Relaxed structures: Ru(0001) on Bi2O3(010) (bismite structure)

The metal film is strained to fit the substrate, and the learned potential PET-MAD placed it. DFT then relaxed the substrate's upper half and the film's two nearest planes, with the rest of the film rigid.

The substrate's slab alone (32 Bi and 48 O atoms), relaxed in r2SCAN+rVV10:
80
Lattice="-7.4503 0 0 -2.9315 -10.8032 0 0 0 34.973" pbc="T T F"
O -6.143 -6.751 5.5
O -0.952 -1.35 5.5
Bi -7.759 -5.429 5.571
Bi -2.568 -0.028 5.571
O -4.439 -9.305 6.56
O -6.699 -3.904 6.56
Bi -9.673 -8.331 6.684
Bi -4.482 -2.929 6.684
O -7.246 -9.437 6.834
O -2.055 -4.035 6.834
Bi -5.754 -7.738 7.325
O -8.327 -6.538 7.316
Bi -8.014 -2.336 7.325
O -3.136 -1.137 7.316
O -3.58 -6.848 7.411
O -5.839 -1.447 7.411
Bi -7.669 -10.649 8.508
O -9.496 -9.269 8.543
Bi -2.478 -5.247 8.508
O -4.305 -3.868 8.543
O -5.731 -9.353 9.518
O -7.99 -3.952 9.518
Bi -4.014 -10.694 9.622
Bi -6.274 -5.293 9.622
O -7.391 -6.836 10.712
O -2.2 -1.435 10.712
Bi -9.574 -7.865 10.757
Bi -4.383 -2.463 10.757
O -4.593 -6.67 10.879
O -6.852 -1.268 10.879
O -3.527 -9.563 11.366
O -5.786 -4.162 11.366
O -8.215 -9.377 11.466
Bi -6.046 -8.346 11.454
O -3.024 -3.975 11.466
Bi -0.855 -2.945 11.454
Bi -4.128 -5.523 12.61
Bi -6.388 -0.121 12.61
O -2.39 -6.896 12.72
O -4.65 -1.495 12.72
O -6.104 -6.891 13.572
O -0.913 -1.49 13.572
Bi -7.857 -5.521 13.671
Bi -2.666 -0.119 13.671
O -4.488 -9.375 14.803
Bi -2.321 -8.35 14.809
O -6.747 -3.974 14.803
Bi -4.58 -2.949 14.809
O -7.247 -9.567 14.906
O -2.057 -4.165 14.906
O -8.321 -6.676 15.394
O -3.13 -1.274 15.394
Bi -5.843 -7.861 15.518
Bi -8.103 -2.46 15.518
O -3.664 -6.841 15.554
O -5.924 -1.44 15.554
Bi -7.743 -10.696 16.649
Bi -2.552 -5.295 16.649
O -9.46 -9.358 16.742
O -4.269 -3.956 16.742
O -5.773 -9.291 17.742
O -8.033 -3.89 17.742
Bi -3.947 -10.657 17.766
Bi -6.206 -5.255 17.766
Bi -9.478 -7.745 18.943
O -7.301 -6.861 18.86
Bi -4.287 -2.344 18.943
O -2.111 -1.459 18.86
O -4.6 -6.55 18.958
O -6.859 -1.149 18.958
O -3.516 -9.447 19.438
O -5.776 -4.045 19.438
Bi -5.948 -8.341 19.593
Bi -8.207 -2.94 19.593
O -8.162 -9.314 19.707
O -2.972 -3.913 19.707
Bi -4.03 -5.438 20.698
Bi -6.289 -0.037 20.698
O -2.411 -6.761 20.766
O -4.67 -1.359 20.766

The strained film alone (52 Ru atoms), relaxed in r2SCAN+rVV10:
52
Lattice="-7.4503 0 0 -2.9315 -10.8032 0 0 0 34.973" pbc="T T F"
Ru -3.518 -10.484 22.98
Ru -6.158 -9.653 22.98
Ru -8.798 -8.822 22.98
Ru -3.988 -7.991 22.98
Ru -6.628 -7.16 22.98
Ru -1.818 -6.329 22.98
Ru -4.458 -5.498 22.98
Ru -7.098 -4.667 22.98
Ru -2.287 -3.836 22.98
Ru -4.927 -3.005 22.98
Ru -7.567 -2.174 22.98
Ru -2.757 -1.343 22.98
Ru -5.397 -0.512 22.98
Ru -5.058 -10.745 25.044
Ru -7.698 -9.914 25.044
Ru -2.888 -9.083 25.044
Ru -5.528 -8.252 25.044
Ru -8.168 -7.421 25.044
Ru -3.358 -6.59 25.044
Ru -5.998 -5.759 25.044
Ru -8.638 -4.928 25.044
Ru -3.827 -4.097 25.044
Ru -6.467 -3.266 25.044
Ru -1.657 -2.435 25.044
Ru -4.297 -1.604 25.044
Ru -6.937 -0.773 25.044
Ru -3.505 -10.485 27.186
Ru -6.145 -9.654 27.186
Ru -8.785 -8.823 27.186
Ru -3.975 -7.992 27.186
Ru -6.615 -7.161 27.186
Ru -1.805 -6.33 27.186
Ru -4.445 -5.499 27.186
Ru -7.085 -4.668 27.186
Ru -2.275 -3.837 27.186
Ru -4.915 -3.006 27.186
Ru -7.554 -2.175 27.186
Ru -2.744 -1.344 27.186
Ru -5.384 -0.513 27.186
Ru -5.109 -10.762 29.314
Ru -7.749 -9.931 29.314
Ru -2.939 -9.1 29.314
Ru -5.579 -8.269 29.314
Ru -8.219 -7.438 29.314
Ru -3.408 -6.607 29.314
Ru -6.048 -5.776 29.314
Ru -8.688 -4.945 29.314
Ru -3.878 -4.114 29.314
Ru -6.518 -3.283 29.314
Ru -1.708 -2.452 29.314
Ru -4.348 -1.621 29.314
Ru -6.988 -0.79 29.314
